Relaxed crystal structures

VFeSb (Cmcm), relaxed in r2SCAN:
{"group": "Cmcm", "cell": {"a": 4.527, "b": 7.557, "c": 5.391}, "sites": [["V", "4a", 0, 0, 0], ["Fe", "4c", 0, 0.3154, 0.25], ["Sb", "4c", 0, 0.6605, 0.25]]}

VCoSb (F-43m), relaxed in PBE:
{"group": "F-43m", "cell": {"a": 5.824}, "sites": [["V", "4a", 0, 0, 0], ["Co", "4c", 0.25, 0.25, 0.25], ["Sb", "4b", 0.5, 0.5, 0.5]]}

TiVSb (P63/mmc), relaxed in r2SCAN:
{"group": "P6_3/mmc", "cell": {"a": 4.671, "c": 5.639}, "sites": [["Ti", "2a", 0, 0, 0], ["V", "2c", "1/3", "2/3", 0.25], ["Sb", "2d", "1/3", "2/3", 0.75]]}

TiVSb (P63/mmc), no spin, relaxed in r2SCAN:
{"group": "P6_3/mmc", "cell": {"a": 4.626, "c": 5.47}, "sites": [["Ti", "2a", 0, 0, 0], ["V", "2c", "1/3", "2/3", 0.25], ["Sb", "2d", "1/3", "2/3", 0.75]]}

ZrVSb (P4/nmm), relaxed in r2SCAN:
{"group": "P4/nmm", "origin": 2, "cell": {"a": 3.921, "c": 7.544}, "sites": [["V", "2a", 0.75, 0.25, 0], ["Zr", "2c", 0.25, 0.25, 0.6424], ["Sb", "2c", 0.25, 0.25, 0.2497]]}

ZrVSb (I4/mmm), relaxed in r2SCAN:
{"group": "I4/mmm", "cell": {"a": 4.028, "c": 14.43}, "sites": [["V", "4c", 0, 0.5, 0], ["Zr", "4e", 0, 0, 0.3359], ["Sb", "4e", 0, 0, 0.1304]]}

TiVSb (P4/nmm), relaxed in r2SCAN:
{"group": "P4/nmm", "origin": 2, "cell": {"a": 3.833, "c": 7.275}, "sites": [["V", "2a", 0.75, 0.25, 0], ["Ti", "2c", 0.25, 0.25, 0.6503], ["Sb", "2c", 0.25, 0.25, 0.272]]}
